Relaxed crystal structures

CsCu3P2 (P63/mmc), relaxed in r2SCAN:
{"group": "P6_3/mmc", "cell": {"a": 6.175, "c": 9.403}, "sites": [["Cs", "2b", 0, 0, 0.25], ["Cu", "6g", 0.5, 0, 0], ["P", "4f", "1/3", "2/3", 0.1321]]}

Rb2CuP (Cmcm), relaxed in r2SCAN:
{"group": "Cmcm", "cell": {"a": 10.39, "b": 7.505, "c": 5.999}, "sites": [["Rb", "8g", 0.1672, 0.6477, 0.25], ["Cu", "4a", 0, 0, 0], ["P", "4c", 0, 0.2196, 0.25]]}
